Relaxed surfaces of Ir3Si2 (P-6m2)

Miller indices refer to the conventional cell with roughly a = 4.0 Å, c = 5.5 Å. A slab's termination, or an adsorbate's site, needn't be the most stable one. Unless it was free, the lattice is the bulk crystal's, which may come from another functional.

A (11-24) slab (60 Ir and 40 Si atoms), relaxed in r2SCAN with the first 30 atoms held:
100
Lattice="9.6588 0 0 0 13.8771 0 0 0 25.5069" pbc="T T F"
Ir 5.226 0 11.565
Si 7.687 1.156 11.635
Si 2.858 5.782 11.635
Ir 7.687 5.782 11.635
Ir 5.226 6.939 11.565
Si 7.687 8.095 11.635
Si 2.858 12.721 11.635
Ir 7.687 12.721 11.635
Ir 0.49 0 11.704
Ir 0.49 6.939 11.704
Ir 3.564 3.469 12.684
Ir 3.564 10.408 12.684
Si 1.196 2.313 12.753
Ir 6.026 2.313 12.753
Ir 8.487 3.469 12.823
Si 6.026 4.626 12.753
Si 1.196 9.251 12.753
Ir 6.026 9.251 12.753
Ir 8.487 10.408 12.823
Si 6.026 11.564 12.753
Ir 1.903 0 13.803
Ir 1.903 6.939 13.803
Ir 6.826 0 13.942
Si 4.364 1.156 13.872
Ir 4.364 5.782 13.872
Si 9.194 5.782 13.872
Ir 6.826 6.939 13.942
Si 4.364 8.095 13.872
Ir 4.364 12.721 13.872
Si 9.194 12.721 13.872
Ir 2.116 9.88 7.557
Si 8.707 12.629 7.634
Si 2.986 11.977 7.93
Si 6.877 9.977 7.987
Si 7.66 2.782 8.187
Si 2.671 4.492 8.163
Ir 0.47 3.386 8.315
Ir 9.069 10.462 8.299
Si 0.586 8.326 8.378
Ir 5.454 3.981 8.478
Si 3.306 8.29 8.632
Ir 3.271 2.295 8.788
Ir 5.04 11.163 8.787
Ir 0.973 12.802 8.938
Ir 8.247 0.516 9.037
Si 1.241 1.208 9.117
Ir 1.128 6.212 9.097
Ir 5.616 8.31 9.092
Ir 5.671 1.497 9.239
Ir 3.829 6.108 9.387
Ir 8.247 7.311 9.43
Si 6.251 5.937 9.462
Si 6.252 13.034 9.503
Ir 3.591 13.584 9.463
Si 8.973 4.91 9.731
Ir 2.482 10.862 10.167
Ir 7.163 3.443 10.421
Ir 7.221 10.192 10.411
Ir 2.015 3.978 10.507
Ir 0.257 9.319 10.61
Si 9.468 11.596 10.572
Ir 9.581 2.339 10.715
Si 4.692 9.799 10.681
Si 4.132 2.058 10.955
Ir 2.809 8.224 11.008
Ir 9.242 8.224 14.499
Si 7.92 2.058 14.552
Ir 2.47 2.339 14.792
Si 7.36 9.799 14.826
Ir 2.136 9.319 14.897
Si 2.583 11.596 14.935
Ir 0.378 3.978 15
Ir 4.888 3.443 15.086
Ir 4.83 10.192 15.096
Ir 9.569 10.862 15.34
Si 3.079 4.91 15.776
Si 5.801 5.937 16.045
Si 5.799 13.034 16.003
Ir 8.46 13.584 16.043
Ir 8.222 6.108 16.12
Ir 3.804 7.311 16.077
Ir 6.381 1.497 16.268
Si 1.151 1.208 16.39
Ir 1.265 6.212 16.41
Ir 6.435 8.31 16.415
Ir 3.805 0.516 16.47
Ir 1.419 12.802 16.569
Ir 8.78 2.295 16.719
Ir 7.011 11.163 16.72
Si 8.746 8.29 16.875
Ir 6.598 3.981 17.029
Si 1.807 8.326 17.129
Ir 1.923 3.386 17.192
Ir 2.983 10.462 17.208
Si 4.391 2.782 17.319
Si 9.38 4.492 17.344
Si 5.174 9.977 17.52
Si 9.066 11.977 17.577
Ir 0.277 9.88 17.95
Si 3.345 12.629 17.873

A (10-11) slab (15 Ir and 10 Si atoms), relaxed in r2SCAN with the first 10 atoms held:
25
Lattice="4.006 0 0 2.003 6.4138 0 0 0 27.6485" pbc="T T F"
Ir 2.003 1.41 11.537
Ir 2.003 5.993 11.735
Si 2.003 3.678 12.996
Ir 4.006 1.989 13.284
Si 2.003 0.159 13.482
Ir 2.003 5.947 14.455
Ir 4.006 4.116 14.653
Si 4.006 1.802 15.914
Ir 2.003 0.112 16.202
Si 2.003 4.696 16.4
Si 2.003 3.642 7.527
Si 4.006 0.096 7.723
Ir 4.006 2.478 8.049
Ir 4.006 5.118 7.993
Ir 2.003 1.088 9.008
Ir 2.003 3.755 9.961
Si 4.006 5.408 10.394
Si 4.006 2.352 10.478
Ir 2.003 2.43 17.275
Ir 4.006 4.23 17.613
Si 4.006 6.397 18.555
Ir 2.003 4.335 19.471
Si 4.006 3.035 19.754
Ir 4.006 0.2 20.136
Ir 2.003 1.69 20.055

A (11-23) slab (48 Ir and 32 Si atoms), relaxed in r2SCAN with the first 26 atoms held:
80
Lattice="8.7889 0 0 3.3111 12.7502 0 0 0 25.0246" pbc="T T F"
Ir 5.743 2.467 10.777
Ir 3.004 8.842 10.777
Si 4.054 0.483 11.174
Si 10.104 6.858 11.174
Ir 1.451 0.624 11.571
Ir 7.501 6.999 11.571
Si 7.535 0.72 11.843
Ir 5.709 4.97 11.843
Si 4.796 7.095 11.843
Ir 2.97 11.345 11.843
Ir 3.004 5.066 12.115
Ir 9.054 11.442 12.115
Si 1.315 3.082 12.512
Si 7.365 9.457 12.512
Ir 7.501 3.223 12.909
Ir 4.763 9.598 12.909
Ir 5.709 1.194 13.181
Si 4.796 3.319 13.181
Ir 2.97 7.569 13.181
Si 10.846 9.694 13.181
Ir 3.004 1.291 13.453
Ir 9.054 7.666 13.453
Si 7.365 5.681 13.85
Si 4.626 12.056 13.85
Ir 4.763 5.822 14.247
Ir 10.813 12.197 14.247
Si 9.707 5.53 7.55
Si 7.161 11.44 7.86
Si 6.106 7.928 7.974
Si 3.112 11.294 8.039
Ir 3.136 5.777 8.111
Ir 8.054 3.793 8.194
Ir 5.052 10.042 8.223
Ir 9.596 11.428 8.31
Si 0.692 1.995 8.462
Si 6.511 2.015 8.478
Ir 7.858 6.523 8.547
Si 3.675 8 8.63
Ir 7.993 9.208 8.73
Ir 1.872 0.023 8.776
Ir 4.515 0.791 8.888
Ir 10.093 7.73 9.006
Ir 7.93 0.356 9.504
Ir 5.311 6.388 9.583
Si 3.937 4.426 9.947
Ir 10.041 4.905 9.906
Ir 2.579 2.487 10.02
Si 9.835 10.089 10.155
Ir 7.085 11.193 10.248
Si 7.539 4.875 10.279
Si 4.741 10.971 10.425
Ir 8.694 2.729 10.65
Ir 5.984 8.855 10.605
Ir 6.914 11.385 13.839
Ir 9.237 4.281 14.487
Ir 3.033 3.795 14.592
Si 7.595 1.877 14.843
Si 1.835 6.255 14.828
Ir 6.921 8.78 14.884
Ir 9.158 10.089 14.857
Si 4.738 8.068 15.085
Si 8.606 12.696 15.088
Ir 2.813 9.291 15.46
Ir 5.258 2.381 15.609
Ir 0.698 0.547 15.728
Ir 5.003 10.757 15.789
Ir 6.65 6.411 15.931
Ir 9.124 7.605 16.149
Ir 3.284 0.421 16.163
Si 7.257 10.796 16.319
Si 2.094 2.491 16.421
Si 4.344 4.817 16.412
Si 11.568 11.476 16.55
Ir 8.539 2.897 16.702
Ir 1.854 4.924 16.746
Si 8.295 5.285 17.102
Si 9.903 9.57 17.142
Ir 9.284 11.932 17.156
Si 6.648 1.608 17.42
Ir 6.226 4.069 17.476

A (0001) slab (18 Ir and 12 Si atoms), relaxed in r2SCAN with the first 12 atoms held:
30
Lattice="4.006 0 0 0 6.9386 0 0 0 30.5035" pbc="T T F"
Si 2.003 1.156 12.555
Si 0 4.626 12.555
Ir 0 0 13.819
Ir 2.003 3.469 13.819
Ir 2.003 1.156 15.252
Si 0 2.313 15.252
Ir 0 4.626 15.252
Si 2.003 5.782 15.252
Ir 0 0 16.684
Ir 2.003 3.469 16.684
Si 2.003 1.156 17.949
Si 0 4.626 17.949
Si 2.003 1.275 7.423
Ir 2.003 3.349 8.381
Ir 0 0.83 8.521
Ir 0 4.941 9.064
Si 2.003 6.244 9.472
Si 0 2.849 10.07
Ir 2.003 1.57 10.347
Ir 2.003 4.386 11.145
Ir 0 6.626 11.175
Ir 2.003 3.157 19.328
Ir 0 0.917 19.359
Ir 0 5.04 20.156
Si 2.003 6.318 20.433
Si 0 2.774 21.032
Ir 2.003 1.472 21.439
Ir 2.003 4.3 21.982
Ir 0 6.819 22.123
Si 0 4.744 23.081
